CuInGa4S8 (P-42m)

CuInGa4S8 was modelled from CuInGa4Se8 (P-42m; itself a constructed crystal) by replacing Se by S.

We optimised the atoms and lattice with plane-wave r2SCAN in our DFT code, keeping the symmetry. We then ran the hybrid HSE06 (VASP) on the result.

Computing times, on virtual CPUs of a shared AMD EPYC server
Method | k-points | One run
r2SCAN (our DFT code) | 5×5×2 | 64 s on 1 CPU
HSE06 (VASP) | 3×3×1 | not given
Hartree-Fock (our DFT code) | 3×3×1 | 87 s on 1 CPU
One run is the wall time to compute the 14-atom cell from scratch, at fixed geometry with those k-points, plus any analysis of its bands, orbitals and charges, which differs between methods.

The formation energy's elemental references include the S8 molecule. For the thermal conductivity, force constants were fitted to randomly displaced supercells, with k-meshes of their own, for the phonons' Boltzmann equation with three-phonon, four-phonon and isotope scattering. The crystal is perfect, ordered and at its 0 K volume, and conduction and scattering by electrons are left out. With r2SCAN or PBEsol, half of about 90 measured crystals came within a fifth and nine in ten within a factor of 2, not counting the softest and most anharmonic, for which no value is given. A random alloy can conduct several times less than an ordered one, and tens of times less if its masses differ widely. A learned potential lacks long-range dipole forces, and is typically 10 to 25% from DFT.

The crystal is tetragonal (P-42m). Its primitive cell in extended XYZ format, in Å:
14
Lattice="5.2154 0 0 0 5.2154 0 0 0 10.9919" pbc="T T T"
Cu 0 0 0
Ga 0 2.608 2.603
Ga 2.608 0 8.389
Ga 0 2.608 8.389
Ga 2.608 0 2.603
S 1.191 1.191 4.05
S 1.191 4.024 6.942
S 4.024 4.024 4.05
S 4.024 1.191 6.942
S 1.339 1.339 9.688
S 1.339 3.876 1.304
S 3.876 3.876 9.688
S 3.876 1.339 1.304
In 2.608 2.608 5.496

Band gap (eV): r2SCAN gives 1.14, HSE06 gives 2.00
Formation energy (eV/atom): r2SCAN gives −0.783
Volume per atom (Å³): r2SCAN gives 21.36
Mean lattice thermal conductivity at 300 K (W/(m K)): r2SCAN gives 9.16

In r2SCAN the gap is indirect; the valence edge is mainly S p and Cu d; the conduction edge is mainly Ga s, S p and S s. Hartree-Fock typically makes a semiconductor's gap 5.9 eV too wide. Hartree-Fock in our DFT code disagrees on the band gap, giving 8.80 eV. SG4 in the program VASP disagrees on the formation energy, giving −0.581 eV/atom.

At 0 K, r2SCAN finds no imaginary vibration at the zone centre.